Relaxed structures: Pmmn Ag3Sn(100) on P63/mmc Ru(0001)

3 cells of Ag3Sn(100) on 15 of Ru(0001), with [01-1] along [1-210]; the film is strained by +4.6% and −3.1% in the plane and −0.5% along its normal. The learned potential PET-MAD placed the film on the substrate, for up to three pairs of terminations. DFT then relaxed up to 6 Å on each side of the interface, with the rest of the substrate held and the rest of the film rigid, and the same atoms of each slab alone.

The interface (45 Ag, 90 Ru and 15 Sn atoms), relaxed in r2SCAN+rVV10:
150
Lattice="-4.0487 -7.0126 0 9.4471 -7.0126 0 0 0 35.84" pbc="T T F"
Ru 5.399 -12.468 6.587
Ru 1.35 -10.131 6.587
Ru 4.05 -10.131 6.587
Ru 6.749 -10.131 6.587
Ru -2.698 -7.793 6.587
Ru 0.001 -7.793 6.587
Ru 2.7 -7.793 6.587
Ru 5.399 -7.793 6.587
Ru 8.098 -7.793 6.587
Ru -1.349 -5.456 6.587
Ru 1.35 -5.455 6.587
Ru 4.05 -5.456 6.587
Ru 6.749 -5.455 6.587
Ru 0.001 -3.118 6.587
Ru 2.7 -3.118 6.587
Ru 2.699 -10.908 8.639
Ru 5.399 -10.908 8.639
Ru -1.349 -8.571 8.639
Ru 1.35 -8.571 8.639
Ru 4.049 -8.571 8.639
Ru 6.748 -8.571 8.639
Ru -2.699 -6.233 8.639
Ru 0 -6.233 8.639
Ru 2.699 -6.233 8.639
Ru 5.399 -6.233 8.639
Ru 8.098 -6.233 8.639
Ru -1.349 -3.896 8.639
Ru 1.35 -3.896 8.639
Ru 4.049 -3.896 8.639
Ru 0 -1.558 8.639
Ru 5.398 -12.468 10.79
Ru 1.349 -10.13 10.79
Ru 4.048 -10.13 10.79
Ru 6.747 -10.13 10.79
Ru -2.7 -7.793 10.79
Ru -0.001 -7.793 10.79
Ru 2.699 -7.793 10.79
Ru 5.398 -7.793 10.79
Ru 8.097 -7.793 10.79
Ru -1.35 -5.456 10.79
Ru 1.349 -5.455 10.79
Ru 4.048 -5.455 10.79
Ru 6.747 -5.455 10.79
Ru -0.001 -3.118 10.79
Ru 2.699 -3.118 10.79
Ru 2.687 -10.905 12.949
Ru 5.388 -10.901 12.941
Ru -1.362 -8.567 12.945
Ru 1.331 -8.562 12.944
Ru 4.032 -8.57 12.938
Ru 6.734 -8.569 12.938
Ru -2.711 -6.234 12.935
Ru -0.01 -6.234 12.944
Ru 2.685 -6.227 12.94
Ru 5.384 -6.234 12.942
Ru 8.085 -6.227 12.94
Ru -1.366 -3.894 12.946
Ru 1.339 -3.892 12.947
Ru 4.039 -3.893 12.945
Ru -0.016 -1.555 12.941
Ru 5.395 -12.46 15.058
Ru 1.351 -10.127 15.076
Ru 4.051 -10.139 15.075
Ru 6.753 -10.124 15.074
Ru -2.707 -7.815 15.067
Ru -0.015 -7.804 15.079
Ru 2.689 -7.797 15.064
Ru 5.391 -7.815 15.058
Ru 8.079 -7.791 15.061
Ru -1.345 -5.47 15.061
Ru 1.345 -5.458 15.072
Ru 4.058 -5.462 15.063
Ru 6.742 -5.462 15.066
Ru -0.004 -3.121 15.069
Ru 2.698 -3.121 15.072
Ru 2.712 -10.909 17.147
Ru 5.405 -10.923 17.116
Ru 1.361 -8.553 17.136
Ru 3.997 -8.581 17.096
Ru 6.749 -8.544 17.146
Ru -2.716 -6.253 17.053
Ru 5.389 -6.266 17.116
Ru 0.003 -6.217 17.135
Ru 2.705 -6.224 17.072
Ru 8.119 -6.196 17.099
Ru -1.319 -3.929 17.125
Ru 1.335 -3.895 17.128
Ru 4.065 -3.921 17.102
Ru -0.021 -1.54 17.095
Ru -1.403 -8.611 17.157
Sn 7.012 -10.1 19.422
Sn -0.21 -7.794 19.432
Ag 2.52 -9.323 19.547
Ag 5.061 -7.872 19.544
Sn 5.455 -4.967 19.453
Ag 4.313 -11.479 19.572
Ag 7.963 -7.35 19.568
Ag 0.064 -4.748 19.558
Ag 2.901 -3.754 19.566
Ag 0.908 -1.877 19.61
Ag 2.44 -6.53 19.718
Ag -2.72 -6.034 19.706
Ag 0.31 -9.339 21.844
Ag 2.656 -11.02 21.939
Ag 5.53 -9.849 21.863
Ag 3.832 -5.183 21.931
Ag -0.984 -1.785 21.942
Sn 4.977 -12.899 21.986
Sn 3.262 -8.099 22.002
Ag -2.055 -7.604 21.98
Ag 6.196 -6.96 21.961
Ag 0.702 -6.403 21.955
Ag -1.596 -4.652 21.963
Sn 1.368 -3.549 21.974
Ag 4.375 -11.227 24.334
Sn 7.298 -10.038 24.335
Ag 2.027 -9.496 24.335
Ag 4.944 -8.332 24.334
Sn -0.349 -7.7 24.335
Ag 7.875 -7.159 24.335
Ag 2.576 -6.552 24.334
Ag -2.704 -5.994 24.334
Sn 5.499 -5.363 24.335
Ag 0.228 -4.822 24.335
Ag 3.144 -3.657 24.334
Ag 0.776 -1.877 24.334
Sn 5.021 -12.926 26.71
Ag 2.585 -11.147 26.722
Ag 5.632 -9.932 26.718
Ag 0.27 -9.34 26.704
Sn 3.221 -8.251 26.71
Ag -2.016 -7.594 26.718
Ag 6.118 -7.002 26.704
Ag 0.786 -6.472 26.722
Ag 3.832 -5.257 26.718
Ag -1.529 -4.665 26.704
Sn 1.422 -3.576 26.71
Ag -1.014 -1.797 26.722
Ag 4.374 -11.195 29.012
Ag 1.974 -9.484 29.038
Ag 4.978 -8.284 29.033
Ag 7.822 -7.146 29.038
Ag 2.574 -6.52 29.012
Ag -2.67 -5.946 29.033
Ag 0.175 -4.809 29.038
Ag 3.178 -3.609 29.033
Ag 0.775 -1.845 29.012
Sn 7.295 -10.023 29.309
Sn -0.353 -7.686 29.309
Sn 5.495 -5.348 29.309

The strained slab of Pmmn Ag3Sn(100) alone (45 Ag and 15 Sn atoms), relaxed in r2SCAN+rVV10:
60
Lattice="-4.0487 -7.0126 0 9.4471 -7.0126 0 0 0 23.04" pbc="T T F"
Sn 7.272 -9.907 6.587
Sn -0.375 -7.569 6.586
Sn 5.472 -5.232 6.586
Ag 4.371 -11.118 6.789
Ag 1.969 -9.386 6.767
Ag 4.958 -8.175 6.754
Ag 7.816 -7.048 6.767
Ag 2.571 -6.443 6.789
Ag -2.688 -5.836 6.754
Ag 0.171 -4.709 6.767
Ag 3.158 -3.499 6.754
Ag 0.771 -1.767 6.789
Sn 5.041 -12.884 9.1
Ag 2.596 -11.1 9.11
Ag 5.634 -9.873 9.101
Sn 3.241 -8.209 9.1
Ag -2.013 -7.535 9.101
Ag 0.796 -6.425 9.11
Ag 3.835 -5.197 9.101
Sn 1.442 -3.533 9.101
Ag -1.003 -1.749 9.11
Ag 0.283 -9.307 9.152
Ag 6.13 -6.97 9.152
Ag -1.517 -4.632 9.152
Ag 4.387 -11.203 11.519
Sn 7.31 -10.014 11.519
Ag 2.039 -9.473 11.519
Ag 4.956 -8.308 11.519
Sn -0.338 -7.677 11.519
Ag 7.887 -7.136 11.519
Ag 2.587 -6.528 11.519
Ag -2.692 -5.971 11.519
Sn 5.51 -5.339 11.519
Ag 0.239 -4.798 11.519
Ag 3.156 -3.633 11.519
Ag 0.788 -1.853 11.519
Sn 5.032 -12.903 13.894
Ag 2.597 -11.124 13.906
Ag 5.643 -9.908 13.902
Ag 0.282 -9.316 13.888
Sn 3.233 -8.228 13.894
Ag -2.004 -7.571 13.902
Ag 6.13 -6.979 13.888
Ag 0.797 -6.449 13.906
Ag 3.844 -5.233 13.902
Ag -1.518 -4.641 13.888
Sn 1.433 -3.552 13.894
Ag -1.002 -1.774 13.906
Ag 4.385 -11.172 16.197
Ag 1.986 -9.46 16.223
Ag 4.989 -8.261 16.217
Ag 7.834 -7.123 16.223
Ag 2.586 -6.497 16.197
Ag -2.659 -5.923 16.217
Ag 0.187 -4.785 16.223
Ag 3.19 -3.585 16.217
Ag 0.786 -1.822 16.197
Sn 7.306 -10 16.494
Sn -0.342 -7.662 16.494
Sn 5.507 -5.324 16.494
